Relaxed surfaces of YOF (Pnma)

Miller indices refer to the conventional cell with roughly a = 6.1 Å, b = 3.7 Å, c = 6.6 Å. A slab's termination, or an adsorbate's site, needn't be the most stable one. Unless it was free, the lattice is the bulk crystal's, which may come from another functional.

A (101) slab (12 F, 12 O and 12 Y atoms), relaxed in r2SCAN:
36
Lattice="3.6714 0 0 0 8.9876 0 0 0 27.491" pbc="T T F"
F 0.918 0.053 6.603
Y 2.754 8.411 7.824
F 2.754 6.225 8.12
O 0.918 4.033 8.228
Y 2.754 3.163 8.815
O 0.918 7.936 9.007
O 2.754 1.019 9.31
Y 0.918 5.814 9.64
O 2.754 4.706 10.354
Y 0.918 0.377 10.686
F 0.918 2.689 10.708
F 2.754 7.64 10.903
F 2.754 1.334 12.125
F 0.918 5.752 12.065
Y 2.754 3.649 12.321
O 0.918 8.408 12.734
Y 2.754 7.206 13.13
O 0.918 3.047 13.458
O 2.754 5.11 14.033
Y 0.918 0.951 14.361
O 2.754 8.737 14.757
Y 0.918 4.508 15.17
F 2.754 2.405 15.426
F 0.918 6.823 15.366
F 0.918 0.516 16.588
F 2.754 5.468 16.783
Y 2.754 7.78 16.805
O 0.918 3.451 17.137
Y 2.754 2.343 17.851
O 0.918 7.138 18.181
O 2.754 0.221 18.484
Y 0.918 4.994 18.676
O 2.754 4.124 19.263
F 0.918 1.932 19.371
Y 0.918 8.733 19.667
F 2.754 8.104 20.888

A (100) slab (8 F, 8 O and 8 Y atoms), relaxed in r2SCAN:
24
Lattice="3.6714 0 0 0 6.6424 0 0 0 27.1448" pbc="T T F"
F 2.754 5.265 7.876
O 2.754 2.624 8.423
Y 0.918 3.922 8.81
Y 2.754 0.572 9.229
O 0.918 6.106 9.616
F 0.918 2.344 10.476
F 2.754 4.416 10.682
O 2.754 0.549 11.447
Y 0.918 5.98 11.899
Y 2.754 2.683 12.212
O 0.918 3.887 12.689
F 0.918 1.043 13.446
F 2.754 5.6 13.699
O 2.754 2.756 14.456
Y 0.918 3.96 14.933
Y 2.754 0.662 15.245
O 0.918 6.094 15.697
F 0.918 2.227 16.462
F 2.754 4.298 16.669
O 2.754 0.536 17.529
Y 0.918 6.071 17.916
Y 2.754 2.72 18.335
O 0.918 4.019 18.722
F 0.918 1.377 19.268

A (001) slab (8 F, 8 O and 8 Y atoms), relaxed in r2SCAN:
24
Lattice="3.6714 0 0 0 6.0544 0 0 0 27.3831" pbc="T T F"
F 2.754 5.161 6.945
Y 0.918 4.407 8.039
O 0.918 2.28 8.157
Y 2.754 1.81 9.308
O 2.754 4.021 9.334
F 0.918 0.037 9.574
F 0.918 3.02 11.035
O 2.754 0.985 11.435
Y 2.754 4.78 11.412
O 0.918 5.249 12.584
Y 0.918 1.43 12.668
F 2.754 3.241 13.124
F 2.754 0.213 14.259
Y 0.918 4.457 14.715
O 0.918 2.222 14.799
O 2.754 4.013 15.948
Y 2.754 1.753 15.971
F 0.918 6.047 16.348
F 0.918 3.064 17.809
O 2.754 0.993 18.049
Y 2.754 4.838 18.076
O 0.918 5.307 19.226
Y 0.918 1.38 19.344
F 2.754 2.133 20.438

A (011) slab (16 F, 16 O and 16 Y atoms), relaxed in r2SCAN:
48
Lattice="6.0544 0 0 0 7.5895 0 0 0 27.5716" pbc="T T F"
F 2.524 0.4 7.655
F 0.504 4.194 7.655
O 5.135 1.962 8.446
O 3.947 5.756 8.446
Y 1.246 1.946 8.601
Y 1.781 5.74 8.601
Y 4.543 0.065 9.336
Y 4.538 3.86 9.336
O 2.341 3.709 9.422
O 0.687 7.503 9.422
F 2.854 1.239 10.27
F 0.173 5.033 10.27
F 0.324 2.362 10.832
F 2.704 6.157 10.832
O 5.019 0.055 11.59
Y 1.222 0.161 11.648
O 4.063 3.849 11.59
Y 1.805 3.956 11.648
Y 4.373 1.914 12.7
O 2.159 1.996 12.706
Y 4.709 5.708 12.7
O 0.868 5.79 12.706
F 5.933 3.366 13.62
F 3.149 7.161 13.62
F 0.121 0.671 13.952
F 2.906 4.466 13.952
O 3.895 2.042 14.866
Y 1.682 2.124 14.871
O 5.187 5.837 14.866
Y 1.345 5.918 14.871
Y 4.249 0.081 15.924
Y 4.832 3.876 15.924
O 1.992 0.188 15.981
O 1.036 3.983 15.981
F 5.731 1.675 16.74
F 3.351 5.47 16.74
F 3.2 2.799 17.301
F 5.881 6.593 17.301
O 3.714 0.329 18.15
O 5.368 4.123 18.15
Y 1.516 0.178 18.235
Y 1.511 3.972 18.235
Y 4.808 2.092 18.971
Y 4.273 5.887 18.971
O 0.92 2.076 19.126
O 2.107 5.871 19.126
F 3.531 3.638 19.917
F 5.551 7.433 19.917
